Relaxed point defects in PdCu3 (R-3m)

Each is one defect in a periodic cell, named by the atoms that it adds and removes. Nearby atoms may have rearranged, and its site needn't be the most stable one. Unless it was free, the lattice is the bulk crystal's, which may come from another functional.

One Pd vacancy (Cu48Pd15), relaxed in r2SCAN:
63
Lattice="5.2683 -3.0416 -8.3112 0 6.0833 -8.3112 5.2683 3.0416 8.3112" pbc="T T T"
Cu 5.268 1.554 -14.471
Cu 3.98 3.785 -14.471
Cu 6.556 3.785 -14.471
Cu 3.954 2.283 -12.455
Cu 6.582 2.283 -12.455
Cu 5.268 4.559 -12.455
Cu 5.268 3.042 -10.452
Pd 3.987 -0.822 -8.311
Pd 2.634 1.521 -8.311
Pd 5.268 1.506 -8.294
Pd 3.938 3.81 -8.294
Pd 6.598 3.81 -8.294
Pd 1.282 3.863 -8.311
Cu 2.642 -0.009 -6.159
Cu 7.894 -0.009 -6.159
Cu 1.314 2.293 -6.159
Cu 9.223 2.293 -6.159
Cu 3.94 6.841 -6.159
Cu 6.597 6.841 -6.159
Cu 5.268 -0.023 -6.149
Cu 3.949 2.28 -6.144
Cu 6.587 2.28 -6.144
Cu 2.615 4.574 -6.149
Cu 5.268 4.565 -6.144
Cu 7.922 4.574 -6.149
Cu 2.634 -1.521 -4.156
Cu 3.95 0.759 -4.156
Cu 6.586 0.759 -4.156
Cu 0 3.042 -4.156
Cu 2.632 3.042 -4.156
Cu 5.268 3.042 -4.156
Cu 7.904 3.042 -4.156
Cu 3.95 5.324 -4.156
Cu 6.586 5.324 -4.156
Cu 3.94 -0.758 -2.152
Cu 6.597 -0.758 -2.152
Cu 2.615 1.509 -2.162
Cu 5.268 1.519 -2.167
Cu 7.922 1.509 -2.162
Cu 1.314 3.791 -2.152
Cu 3.949 3.803 -2.167
Cu 6.587 3.803 -2.167
Cu 9.223 3.791 -2.152
Cu 2.642 6.092 -2.152
Cu 5.268 6.106 -2.162
Cu 7.894 6.092 -2.152
Pd 2.563 0 0
Pd 5.268 0 0
Pd 7.973 0 0
Pd 1.282 2.22 0
Pd 3.938 2.274 -0.017
Pd 6.598 2.274 -0.017
Pd 2.634 4.562 0
Pd 5.268 4.578 -0.017
Pd 3.987 6.905 0
Cu 5.268 3.042 2.141
Cu 5.268 1.524 4.144
Cu 3.954 3.8 4.144
Cu 6.582 3.8 4.144
Cu 2.634 1.521 4.156
Cu 3.98 2.298 6.16
Cu 6.556 2.298 6.16
Cu 5.268 4.529 6.16
